Relaxed point defects in Bi4Ti3O12 (Cc)

Each is one defect in a periodic cell, named by the atoms that it adds and removes. Nearby atoms may have rearranged, and its site needn't be the most stable one. Unless it was free, the lattice is the bulk crystal's, which may come from another functional.

One O vacancy (Bi32O95Ti24, charge +2), loosely relaxed in r2SCAN:
151
Lattice="0.0104 0 -10.9134 0.0052 -10.7933 -5.4567 -16.5912 2.6983 0.0072" pbc="T T T"
O -7.178 -8.272 -15.669
O -10.614 -7.983 -15.317
O -15.271 -8.086 -15.128
O -4.947 -9.037 -14.348
O -0.968 -9.661 -14.008
Ti -6.851 -9.413 -13.982
Ti -2.725 -9.417 -14.009
Bi -4.76 -6.682 -13.982
Bi -9.33 -6.711 -13.854
Bi -16.498 -4.011 -13.672
Bi -14.002 -6.751 -13.647
O -6.878 -7.867 -12.891
O -3.021 -7.86 -12.896
O -10.982 -5.594 -12.913
O -10.665 -8.175 -12.601
O -6.478 -5.298 -12.61
O -3.301 -5.304 -12.589
O -10.654 -2.787 -12.603
O -15.258 -8.077 -12.406
O -15.228 -5.367 -12.402
O -15.248 -2.678 -12.418
O -4.953 -1.699 -11.493
O -8.824 -1.019 -11.491
O -8.888 -6.402 -11.438
O -12.979 -6.944 -11.295
Ti -7.117 -6.737 -11.309
Ti -2.598 -6.735 -11.307
O -0.865 -6.515 -11.301
O -12.968 -1.497 -11.277
Ti -6.887 -1.361 -11.252
Ti -2.678 -1.368 -11.285
Ti -11.23 -1.32 -11.267
O -0.928 -1.062 -11.346
Ti -11.24 -6.746 -11.243
Bi -4.756 -9.602 -11.028
Bi -4.781 -4.06 -11.042
Bi -9.22 -3.989 -11.003
Bi -9.142 1.317 -10.969
Bi -16.57 -6.782 -10.891
Bi -14.026 -4.037 -10.937
Bi -16.55 -1.369 -10.893
Bi -14.041 1.366 -10.929
O -7.114 -8.271 -10.255
O -2.917 -8.294 -10.265
O -2.793 -2.972 -10.281
O -7.134 -2.942 -10.269
O -11.023 -5.166 -10.177
O -10.951 0.203 -10.135
O -6.367 -5.627 -9.986
O -10.656 -7.995 -9.86
O -3.333 -5.582 -9.923
O -10.613 -2.59 -9.871
O -6.615 -0.142 -9.903
O -3.238 -0.148 -9.874
O -15.269 -8.097 -9.68
O -15.264 -5.396 -9.665
O -15.253 -2.691 -9.681
O -15.288 0.004 -9.657
O -4.951 -9.064 -8.751
O -8.772 -4.464 -8.813
O -4.943 -3.655 -8.798
O -0.977 -9.741 -8.702
O -8.787 1.051 -8.699
Ti -2.727 -9.408 -8.584
O -0.963 -4.381 -8.644
Ti -6.884 -4.04 -8.556
Ti -2.709 -4.041 -8.588
O -12.981 1.539 -8.556
Ti -6.871 -9.427 -8.543
Ti -11.239 -4.03 -8.532
O -12.969 -3.812 -8.514
Ti -11.242 1.351 -8.513
Bi -9.164 -6.736 -8.269
Bi -4.779 -6.718 -8.316
Bi -9.159 -1.298 -8.264
Bi -4.749 -1.336 -8.35
Bi -14.042 -6.735 -8.201
Bi -16.564 -3.979 -8.183
Bi -14.036 -1.336 -8.197
Bi -16.577 1.416 -8.152
O -2.787 -2.431 -7.572
O -7.151 -7.899 -7.512
O -2.782 -7.839 -7.53
O -7.168 -2.517 -7.535
O -10.98 -5.591 -7.441
O -10.976 -0.189 -7.412
O -6.529 -5.268 -7.205
O -3.287 -5.245 -7.152
O -10.597 -2.786 -7.152
O -6.479 0.136 -7.202
O -3.345 0.145 -7.156
O -10.617 -8.201 -7.127
O -15.284 -8.066 -6.953
O -15.274 -2.676 -6.954
O -15.284 -5.38 -6.932
O -15.29 0.026 -6.93
O -4.95 -1.791 -6.113
O -4.957 -7.178 -6.036
O -8.8 -6.371 -6.038
O -8.777 -0.972 -6.04
Ti -2.688 -6.773 -5.871
O -0.946 -6.435 -5.874
Ti -2.711 -1.407 -5.872
O -0.97 -1.039 -5.892
O -12.971 -6.936 -5.84
Ti -6.896 -6.786 -5.819
Ti -11.236 -6.748 -5.841
O -12.971 -1.576 -5.831
Ti -11.236 -1.371 -5.805
Ti -6.873 -1.394 -5.827
Bi -4.713 -9.471 -5.627
Bi -4.772 -4.068 -5.594
Bi -9.149 -4.066 -5.547
Bi -14.029 -4.028 -5.502
Bi -9.199 1.295 -5.543
Bi -14.046 1.356 -5.472
Bi -16.567 -6.775 -5.432
Bi 0.007 -4.092 -5.433
O -2.811 -8.35 -4.804
O -2.815 -2.982 -4.821
O -7.12 -2.91 -4.787
O -10.928 -5.239 -4.681
O -10.988 0.184 -4.699
O -6.461 -0.127 -4.512
O -3.364 -0.143 -4.481
O -6.5 -5.565 -4.449
O -3.322 -5.583 -4.413
O -10.623 -2.619 -4.425
O -15.266 -5.394 -4.207
O -15.263 -2.7 -4.228
O -15.29 -0.006 -4.196
O -8.783 -4.431 -3.319
O -4.947 -3.674 -3.319
O -8.795 0.972 -3.349
O -0.973 -4.354 -3.171
Ti -6.884 -4.052 -3.054
Ti -11.247 -4.008 -3.091
Ti -2.719 -4.044 -3.096
O -12.978 -3.831 -3.127
Ti -11.248 1.364 -3.075
O -12.984 1.542 -3.079
Bi -4.757 -1.351 -2.83
Bi -9.16 -1.308 -2.802
Bi -14.03 -1.317 -2.741
Bi 0.003 -1.283 -2.715
O -7.143 -2.519 -2.057
O -2.827 -2.453 -2.082
O -10.973 -0.187 -1.972
O -6.614 0.119 -1.748
O -3.25 0.139 -1.724
O -15.284 0.028 -1.472

One O vacancy (Bi32O95Ti24, charge +3, atomic moments summing to 0.9 μB), loosely relaxed in r2SCAN:
151
Lattice="0.0104 0 -10.9134 0.0052 -10.7933 -5.4567 -16.5912 2.6983 0.0072" pbc="T T T"
O -7.169 -8.28 -15.676
O -10.62 -7.989 -15.311
O -15.277 -8.085 -15.134
O -4.936 -9.022 -14.367
O -0.972 -9.668 -14.013
Ti -6.838 -9.419 -13.989
Ti -2.723 -9.418 -14.029
Bi -4.761 -6.688 -13.957
Bi -9.351 -6.689 -13.856
Bi -14.016 -6.743 -13.669
Bi -16.514 -4.002 -13.69
O -6.845 -7.876 -12.878
O -3.001 -7.858 -12.913
O -10.988 -5.581 -12.888
O -10.681 -8.164 -12.596
O -6.503 -5.284 -12.575
O -3.288 -5.304 -12.57
O -10.68 -2.785 -12.585
O -15.263 -8.075 -12.411
O -15.24 -5.368 -12.41
O -15.255 -2.675 -12.429
O -4.934 -1.712 -11.498
O -8.79 -1.026 -11.488
O -8.881 -6.394 -11.436
O -0.937 -1.056 -11.354
O -12.991 -6.933 -11.269
Ti -7.118 -6.775 -11.322
Ti -2.587 -6.756 -11.32
O -0.862 -6.513 -11.306
Ti -6.872 -1.375 -11.256
Ti -2.68 -1.377 -11.294
Ti -11.255 -6.751 -11.231
O -12.984 -1.481 -11.248
Ti -11.25 -1.325 -11.248
Bi -4.749 -9.574 -11.072
Bi -4.776 -4.065 -11.055
Bi -14.034 -4.034 -10.952
Bi -9.237 -4.002 -11.002
Bi -9.149 1.31 -10.967
Bi -16.569 -6.777 -10.915
Bi -16.559 -1.37 -10.914
Bi -14.047 1.365 -10.941
O -2.871 -8.318 -10.287
O -7.085 -2.985 -10.289
O -2.777 -2.999 -10.288
O -7.188 -8.288 -10.247
O -11.004 -5.178 -10.15
O -10.932 0.188 -10.104
O -6.243 -5.738 -9.972
O -3.36 -5.635 -9.89
O -10.615 -2.595 -9.856
O -6.589 -0.155 -9.903
O -3.243 -0.16 -9.878
O -10.661 -8.006 -9.849
O -15.273 -8.094 -9.685
O -15.268 -5.394 -9.674
O -15.261 -2.687 -9.691
O -15.302 0.009 -9.664
O -4.973 -8.925 -8.767
O -8.725 -4.474 -8.822
O -4.927 -3.656 -8.809
O -0.967 -9.73 -8.675
O -8.764 1.048 -8.691
Ti -2.708 -9.398 -8.6
O -0.971 -4.377 -8.629
Ti -6.863 -4.008 -8.554
Ti -2.706 -4.007 -8.587
O -12.989 1.523 -8.551
Ti -6.91 -9.417 -8.545
Ti -11.256 -4.023 -8.522
O -12.983 -3.818 -8.512
Ti -11.254 1.358 -8.507
Bi -4.746 -1.327 -8.352
Bi -9.182 -6.729 -8.272
Bi -4.756 -6.673 -8.314
Bi -9.18 -1.285 -8.251
Bi -14.046 -6.735 -8.219
Bi -16.578 -3.974 -8.203
Bi -14.044 -1.332 -8.218
Bi 0.008 -1.278 -8.175
O -2.788 -7.81 -7.566
O -2.776 -2.424 -7.562
O -7.207 -7.914 -7.498
O -7.144 -2.526 -7.522
O -10.975 -5.572 -7.417
O -10.956 -0.174 -7.384
O -6.465 -5.309 -7.246
O -3.324 -5.25 -7.167
O -6.447 0.132 -7.205
O -3.352 0.151 -7.158
O -10.618 -8.194 -7.115
O -10.61 -2.777 -7.142
O -15.286 -8.067 -6.957
O -15.281 -2.673 -6.964
O -15.293 -5.378 -6.942
O -15.296 0.029 -6.935
O -4.957 -7.186 -6.089
O -4.936 -1.779 -6.102
O -8.783 -6.339 -6.037
O -8.75 -0.976 -6.025
Ti -2.685 -6.783 -5.876
O -0.951 -6.428 -5.887
Ti -2.712 -1.405 -5.856
O -0.979 -1.034 -5.874
O -12.977 -6.923 -5.826
Ti -6.912 -6.792 -5.823
Ti -11.247 -6.746 -5.836
O -12.991 -1.562 -5.828
Ti -11.26 -1.373 -5.793
Ti -6.851 -1.383 -5.806
Bi -4.72 -9.488 -5.648
Bi -4.783 -4.056 -5.581
Bi -16.575 -6.777 -5.455
Bi -9.163 -4.05 -5.531
Bi 0.004 -4.086 -5.458
Bi -14.038 -4.031 -5.523
Bi -9.232 1.29 -5.548
Bi -14.048 1.359 -5.484
O -2.798 -8.363 -4.834
O -2.823 -2.981 -4.808
O -7.091 -2.909 -4.781
O -10.997 0.17 -4.673
O -10.909 -5.257 -4.645
O -6.481 -5.577 -4.451
O -6.409 -0.097 -4.506
O -3.386 -0.111 -4.479
O -3.331 -5.601 -4.417
O -10.65 -2.626 -4.415
O -15.274 -5.393 -4.216
O -15.269 -2.698 -4.241
O -15.293 -0.005 -4.203
O -8.776 -4.412 -3.308
O -4.94 -3.706 -3.302
O -8.798 0.937 -3.338
O -0.973 -4.363 -3.167
Ti -11.272 -4.005 -3.078
Ti -2.713 -4.047 -3.087
O -13 -3.845 -3.117
Ti -11.256 1.36 -3.057
O -12.989 1.538 -3.06
Ti -6.882 -4.054 -3.039
Bi -4.765 -1.371 -2.827
Bi -14.039 -1.317 -2.762
Bi -9.183 -1.321 -2.79
Bi -0.002 -1.281 -2.731
O -7.117 -2.503 -2.067
O -2.814 -2.454 -2.08
O -10.966 -0.181 -1.938
O -6.551 0.13 -1.759
O -3.27 0.149 -1.743
O -15.293 0.026 -1.477

One Ti vacancy (Bi32O96Ti23, charge -4), loosely relaxed in r2SCAN:
151
Lattice="0.0104 0 -10.9134 0.0052 -10.7933 -5.4567 -16.5912 2.6983 0.0072" pbc="T T T"
O -10.644 -8.019 -15.373
O -15.268 -8.122 -15.128
O -4.903 -9.077 -14.216
O -0.943 -9.826 -14.136
Ti -6.859 -9.453 -14.044
Ti -2.71 -9.392 -13.968
Bi -14.01 -6.745 -13.57
Bi -9.038 -6.736 -13.623
Bi -5.089 -6.697 -13.594
Bi -0.062 -6.666 -13.535
O -7.066 -7.851 -13.149
O -2.56 -7.847 -12.989
O -11.13 -5.588 -12.955
O -6.48 -5.107 -12.66
O -10.623 -8.212 -12.645
O -3.338 -5.217 -12.629
O -10.583 -2.799 -12.634
O -15.285 -8.083 -12.398
O -15.283 -5.367 -12.351
O -15.256 -2.67 -12.389
O -4.716 -7.178 -11.486
O -9.082 -6.405 -11.493
O -4.938 -1.777 -11.542
O -8.788 -0.969 -11.517
O -12.967 -7.005 -11.366
O -0.938 -6.308 -11.393
O -0.96 -1.019 -11.394
Ti -2.722 -6.816 -11.287
Ti -11.191 -6.732 -11.287
O -12.931 -1.602 -11.29
Ti -11.188 -1.387 -11.272
Ti -6.839 -1.367 -11.297
Ti -2.734 -1.427 -11.298
Bi -5.053 -9.313 -11.06
Bi -4.972 -4.253 -11.028
Bi -9.086 -4.18 -11.019
Bi -14.046 -4.036 -10.894
Bi -14.044 1.342 -10.898
Bi -0.038 -9.503 -10.818
Bi -0.034 -4.114 -10.847
O -7.034 -8.604 -10.297
O -7.11 -2.96 -10.324
O -2.687 -2.969 -10.275
O -2.617 -8.329 -10.231
O -11.046 -5.181 -10.179
O -10.97 0.176 -10.183
O -10.655 -7.996 -9.887
O -3.302 -5.564 -9.864
O -10.589 -2.616 -9.891
O -6.557 -0.216 -9.88
O -3.292 -0.198 -9.91
O -15.267 -8.097 -9.665
O -6.351 -5.454 -9.74
O -15.275 -2.708 -9.656
O -15.292 -5.404 -9.631
O -15.269 -0.015 -9.629
O -4.903 -9.039 -8.822
O -8.791 -4.447 -8.797
O -8.801 1.011 -8.791
O -4.903 -3.559 -8.724
O -0.933 -9.794 -8.604
Ti -6.903 -9.419 -8.555
Ti -2.714 -9.402 -8.574
O -0.951 -4.384 -8.617
Ti -11.208 -4.031 -8.562
Ti -2.724 -4.011 -8.598
O -12.966 1.574 -8.566
Ti -6.847 -4.08 -8.533
O -12.948 -3.8 -8.544
Ti -11.219 1.362 -8.546
Bi -4.827 -6.696 -8.394
Bi -9.162 -6.739 -8.299
Bi -9.132 -1.325 -8.297
Bi -4.724 -1.329 -8.319
Bi -14.052 -6.727 -8.156
Bi -0.034 -6.674 -8.098
Bi -14.04 -1.341 -8.148
Bi -0.024 -1.285 -8.139
O -7.099 -7.829 -7.603
O -7.157 -2.412 -7.581
O -2.781 -2.415 -7.568
O -2.773 -7.843 -7.529
O -10.955 -5.585 -7.459
O -11.005 -0.213 -7.477
O -10.648 -8.192 -7.18
O -3.288 -5.232 -7.173
O -10.564 -2.796 -7.171
O -3.234 0.161 -7.159
O -6.585 -5.203 -7.096
O -6.598 0.223 -7.119
O -15.27 -8.08 -6.938
O -15.282 -5.366 -6.915
O -15.288 -2.674 -6.924
O -15.287 0.021 -6.904
O -4.948 -7.135 -6.058
O -8.819 -6.459 -6.073
O -4.953 -1.734 -6.064
O -8.814 -0.918 -6.066
O -12.965 -6.959 -5.871
O -0.979 -6.407 -5.895
O -12.935 -1.558 -5.854
O -0.943 -1.013 -5.885
Ti -11.218 -6.771 -5.817
Ti -6.868 -6.785 -5.81
Ti -2.756 -6.751 -5.828
Ti -6.901 -1.391 -5.83
Ti -11.188 -1.321 -5.826
Ti -2.724 -1.293 -5.821
Bi -4.692 -9.454 -5.588
Bi -9.195 -4.109 -5.581
Bi -4.669 -4.035 -5.628
Bi -9.049 1.424 -5.549
Bi -0.032 -9.504 -5.363
Bi -0.035 -4.091 -5.383
Bi -14.049 -4.047 -5.404
Bi -14.041 1.364 -5.44
O -7.102 -8.395 -4.896
O -7.216 -2.965 -4.879
O -2.798 -2.967 -4.873
O -2.782 -8.382 -4.835
O -11.024 -5.187 -4.755
O -10.975 0.188 -4.706
O -3.306 -5.535 -4.454
O -10.574 -2.6 -4.467
O -6.646 -5.629 -4.387
O -6.578 -0.313 -4.364
O -3.229 -0.18 -4.391
O -15.288 -5.414 -4.181
O -15.286 -2.685 -4.205
O -15.293 -0.013 -4.185
O -4.973 -3.595 -3.412
O -8.849 -4.416 -3.3
O -8.83 1.038 -3.288
O -0.993 -4.396 -3.164
O -12.962 -3.746 -3.164
Ti -11.22 -4.058 -3.094
Ti -2.775 -4.07 -3.087
Ti -6.916 -3.98 -3.138
Ti -11.23 1.345 -3.114
O -12.976 1.541 -3.134
Bi -4.743 -1.286 -2.882
Bi -9.177 -1.321 -2.838
Bi -14.045 -1.336 -2.729
Bi -0.05 -1.27 -2.643
O -7.184 -2.447 -2.129
O -2.785 -2.417 -2.138
O -10.994 -0.197 -1.986
O -6.507 0.159 -1.704
O -3.299 0.184 -1.695
O -15.287 0.026 -1.451
Bi -9.191 1.321 -0.114

One Bi vacancy (Bi31O96Ti24, charge -3), loosely relaxed in r2SCAN:
151
Lattice="0.0104 0 -10.9134 0.0052 -10.7933 -5.4567 -16.5912 2.6983 0.0072" pbc="T T T"
O -10.665 -8.06 -15.369
O -15.255 -8.103 -15.109
O -4.913 -9.033 -14.28
O -0.947 -9.765 -14.089
Ti -6.909 -9.356 -13.986
Ti -2.714 -9.431 -14.039
Bi -4.772 -6.748 -13.749
Bi -14.016 -6.741 -13.592
Bi -0.005 -6.682 -13.558
O -2.775 -7.807 -13.062
O -7.01 -7.864 -12.978
O -11.11 -5.503 -12.769
O -6.604 -5.209 -12.594
O -3.269 -5.221 -12.626
O -10.588 -2.777 -12.648
O -10.797 -8.286 -12.495
O -15.269 -8.078 -12.382
O -15.267 -5.372 -12.357
O -15.249 -2.686 -12.391
O -4.865 -7.127 -11.53
O -4.937 -1.773 -11.544
O -8.794 -0.994 -11.53
Ti -11.212 -6.769 -11.354
O -0.951 -6.424 -11.383
O -0.957 -1.039 -11.37
O -12.978 -6.971 -11.272
Ti -7.016 -6.751 -11.322
Ti -2.731 -6.773 -11.289
O -12.94 -1.56 -11.316
Ti -11.187 -1.36 -11.291
Ti -6.9 -1.378 -11.287
Ti -2.726 -1.378 -11.309
O -8.817 -6.459 -11.174
Bi -4.832 -9.405 -11.049
Bi -9.201 -4.171 -11.047
Bi -4.805 -4.11 -11.047
Bi -14.017 -4.059 -10.878
Bi -13.999 1.358 -10.855
Bi -0.008 -9.501 -10.827
Bi -16.578 -1.401 -10.837
O -7.034 -8.371 -10.32
O -2.766 -8.377 -10.312
O -7.144 -2.958 -10.329
O -2.784 -2.98 -10.311
O -10.925 0.144 -10.172
O -10.98 -5.24 -10.106
O -6.464 -5.566 -9.916
O -3.27 -5.563 -9.888
O -10.614 -2.64 -9.921
O -6.539 -0.191 -9.919
O -3.286 -0.172 -9.903
O -10.632 -8.003 -9.84
O -15.257 -2.708 -9.662
O -15.263 -8.1 -9.648
O -15.272 -5.41 -9.626
O -15.27 -0.011 -9.632
O -4.92 -9.036 -8.807
O -8.793 -4.414 -8.799
O -4.937 -3.629 -8.815
O -8.799 0.992 -8.753
O -0.958 -9.772 -8.635
Ti -6.908 -9.424 -8.563
Ti -2.735 -9.447 -8.568
O -0.95 -4.351 -8.63
Ti -6.891 -4.045 -8.568
Ti -2.719 -4.013 -8.569
O -12.967 -3.839 -8.568
O -12.961 1.559 -8.613
Ti -11.22 -4.058 -8.549
Ti -11.195 1.434 -8.513
Bi -9.224 -6.725 -8.356
Bi -4.79 -6.724 -8.325
Bi -9.186 -1.31 -8.331
Bi -4.798 -1.306 -8.333
Bi -14.018 -6.729 -8.137
Bi -16.577 -3.982 -8.093
Bi -14.022 -1.339 -8.146
Bi -0.003 -1.291 -8.11
O -7.115 -7.862 -7.578
O -2.795 -7.821 -7.584
O -7.117 -2.46 -7.602
O -2.783 -2.409 -7.585
O -10.977 -0.219 -7.488
O -10.972 -5.592 -7.428
O -10.631 -8.21 -7.155
O -6.564 -5.228 -7.183
O -3.287 -5.225 -7.171
O -10.602 -2.799 -7.182
O -6.509 0.173 -7.198
O -3.291 0.174 -7.177
O -15.263 -8.08 -6.923
O -15.274 -5.382 -6.901
O -15.264 -2.673 -6.926
O -15.267 0.027 -6.905
O -4.948 -7.141 -6.076
O -8.819 -6.437 -6.052
O -4.936 -1.758 -6.09
O -8.797 -0.958 -6.094
Ti -2.728 -6.761 -5.852
O -0.959 -6.429 -5.911
O -12.957 -1.575 -5.864
O -0.966 -1.023 -5.903
O -12.95 -6.972 -5.836
Ti -11.194 -6.783 -5.765
Ti -6.938 -6.762 -5.812
Ti -6.899 -1.362 -5.846
Ti -2.742 -1.354 -5.84
Ti -11.204 -1.35 -5.841
Bi -4.797 -9.447 -5.597
Bi -4.805 -4.058 -5.567
Bi -9.206 1.391 -5.598
Bi -9.195 -4.101 -5.549
Bi -16.57 -6.787 -5.382
Bi -13.973 -4.032 -5.372
Bi -16.571 -1.389 -5.388
Bi -14.007 1.381 -5.417
O -2.791 -8.378 -4.867
O -2.811 -2.973 -4.852
O -7.113 -2.933 -4.877
O -7.082 -8.356 -4.849
O -10.981 0.215 -4.755
O -11.017 -5.181 -4.738
O -6.574 -5.542 -4.464
O -10.606 -2.568 -4.484
O -6.547 -0.193 -4.456
O -3.28 -5.566 -4.441
O -3.29 -0.168 -4.44
O -15.26 -5.411 -4.169
O -15.259 -2.698 -4.199
O -15.263 -0.01 -4.18
O -8.864 -4.243 -3.338
O -4.958 -3.663 -3.345
O -8.805 1.013 -3.347
O -0.955 -4.362 -3.175
O -12.927 -3.809 -3.193
Ti -11.166 -4.133 -3.062
Ti -7.007 -4.089 -3.101
Ti -2.726 -4.035 -3.118
Ti -11.219 1.355 -3.094
O -12.97 1.546 -3.126
Bi -9.165 -1.382 -2.861
Bi -4.827 -1.381 -2.868
Bi -14.003 -1.342 -2.691
Bi -16.584 1.397 -2.645
O -7.104 -2.448 -2.15
O -2.799 -2.421 -2.132
O -10.978 -0.205 -2.017
O -6.543 0.172 -1.736
O -3.292 0.165 -1.709
O -15.27 0.012 -1.446
Bi -9.186 1.355 -0.068

One interstitial O atom (Bi32O97Ti24, charge -2), loosely relaxed in r2SCAN:
153
Lattice="0.0104 0 -10.9134 0.0052 -10.7933 -5.4567 -16.5912 2.6983 0.0072" pbc="T T T"
O -10.118 -8.021 -15.273
O -12.442 -7.966 -15.215
O -15.306 -8.113 -15.141
O -4.889 -9.033 -14.27
O -0.951 -9.765 -14.101
Ti -6.801 -9.429 -13.97
Ti -2.713 -9.419 -14.035
O -13.012 -4.042 -13.91
Bi -4.746 -6.701 -13.777
Bi -14.072 -6.69 -13.729
Bi -9.143 -6.659 -13.688
Bi -0.037 -6.641 -13.668
O -2.773 -7.807 -13.05
O -7.129 -7.874 -13.01
O -10.708 -8.096 -12.651
O -10.86 -5.458 -12.698
O -6.588 -5.222 -12.635
O -3.29 -5.228 -12.623
O -10.729 -2.716 -12.599
O -15.294 -8.078 -12.435
O -15.356 -5.343 -12.397
O -15.281 -2.674 -12.436
O -4.912 -1.781 -11.555
O -4.919 -7.152 -11.537
O -8.771 -1.091 -11.483
O -8.771 -6.423 -11.358
O -0.967 -6.405 -11.396
O -12.991 -6.838 -11.268
Ti -2.715 -6.769 -11.311
Ti -6.864 -1.402 -11.284
Ti -2.7 -1.38 -11.321
O -0.945 -1.026 -11.346
Ti -11.257 -6.756 -11.225
Ti -6.884 -6.792 -11.233
O -12.992 -1.409 -11.22
Ti -11.257 -1.327 -11.205
Bi -4.766 -4.074 -11.066
Bi -4.77 -9.46 -11.029
Bi -14.114 -4.076 -10.994
Bi -9.222 -4.115 -10.954
Bi -9.024 1.315 -10.968
Bi -0.026 -9.52 -10.903
Bi -0.027 -4.109 -10.93
Bi -14.064 1.326 -10.896
O -7.059 -8.386 -10.305
O -2.772 -8.371 -10.306
O -7.078 -2.992 -10.334
O -2.777 -2.989 -10.327
O -10.921 -5.299 -9.983
O -10.914 0.2 -10.04
O -10.733 -8.076 -9.868
O -6.477 -5.593 -9.882
O -3.27 -5.57 -9.894
O -10.723 -2.654 -9.87
O -6.45 -0.202 -9.927
O -3.279 -0.178 -9.901
O -15.306 -8.134 -9.721
O -15.341 -5.4 -9.695
O -15.319 -2.732 -9.741
O -15.342 -0.02 -9.664
O -4.915 -9.052 -8.788
O -8.731 -4.405 -8.754
O -4.897 -3.632 -8.825
O -8.628 0.863 -8.8
O -0.953 -9.767 -8.63
Ti -2.708 -9.43 -8.576
O -0.955 -4.344 -8.65
Ti -2.715 -4.021 -8.583
Ti -11.383 1.497 -8.639
Ti -6.897 -9.411 -8.542
Ti -11.299 -4.038 -8.47
Ti -6.833 -4.013 -8.541
O -13.04 -4.095 -8.437
Bi -4.734 -6.728 -8.336
Bi -4.746 -1.322 -8.331
O -13.072 0.976 -8.289
Bi -14.032 -6.644 -8.207
Bi -9.256 -6.642 -8.194
Bi -0.036 -6.623 -8.241
Bi -9.214 -1.267 -8.242
Bi -0.072 -1.26 -8.17
Bi -14.029 -1.199 -8.204
O -7.109 -7.843 -7.571
O -2.766 -7.82 -7.582
O -7.06 -2.426 -7.607
O -2.763 -2.412 -7.59
O -10.771 -0.009 -7.263
O -10.803 -5.392 -7.233
O -6.444 -5.205 -7.174
O -3.266 -5.228 -7.171
O -10.786 -2.68 -7.162
O -6.455 0.172 -7.151
O -3.274 0.174 -7.168
O -10.814 -8.093 -7.051
O -15.264 -8.059 -6.955
O -15.372 -5.347 -6.995
O -15.322 -2.671 -6.969
O -15.358 0.023 -6.929
O -4.9 -7.156 -6.08
O -13.079 -6.369 -6.108
O -4.89 -1.768 -6.073
O -8.678 -6.324 -6.045
O -8.743 -1.031 -6.01
O -0.963 -6.42 -5.876
O -13.031 -1.274 -5.895
O -0.965 -1.029 -5.924
Ti -6.824 -6.759 -5.819
Ti -2.712 -6.771 -5.846
Ti -6.852 -1.405 -5.806
Ti -2.724 -1.374 -5.843
Ti -11.288 -1.315 -5.807
Bi -4.749 -9.487 -5.616
Ti -11.432 -6.902 -5.558
Bi -14.078 -4.15 -5.605
Bi -9.33 -4.139 -5.565
Bi -4.768 -4.062 -5.587
Bi -9.298 1.264 -5.567
Bi -0.057 -9.544 -5.474
Bi -0.02 -4.164 -5.469
Bi -14.075 1.327 -5.548
O -2.767 -8.39 -4.864
O -7.045 -3 -4.897
O -7.078 -8.347 -4.844
O -2.767 -2.986 -4.848
O -10.916 0.103 -4.555
O -10.912 -5.369 -4.514
O -6.497 -5.589 -4.425
O -3.281 -5.578 -4.424
O -10.833 -2.674 -4.444
O -6.505 -0.213 -4.429
O -3.271 -0.172 -4.435
O -15.317 -5.425 -4.265
O -15.28 -2.708 -4.223
O -15.302 -0.023 -4.229
O -8.799 -4.3 -3.34
O -4.923 -3.644 -3.336
O -8.781 0.989 -3.294
O -0.963 -4.381 -3.148
Ti -6.903 -4.013 -3.105
Ti -2.713 -4.017 -3.122
Ti -11.288 -4.027 -3.011
O -13.013 1.419 -3.049
Ti -11.284 1.385 -2.998
Bi -4.79 -1.337 -2.876
Bi -14.094 -1.305 -2.8
Bi -9.241 -1.297 -2.791
Bi -16.574 1.435 -2.749
O -7.081 -2.415 -2.166
O -2.769 -2.416 -2.13
O -10.924 -0.114 -1.855
O -6.532 0.182 -1.703
O -3.277 0.165 -1.701
O -15.327 0.001 -1.518
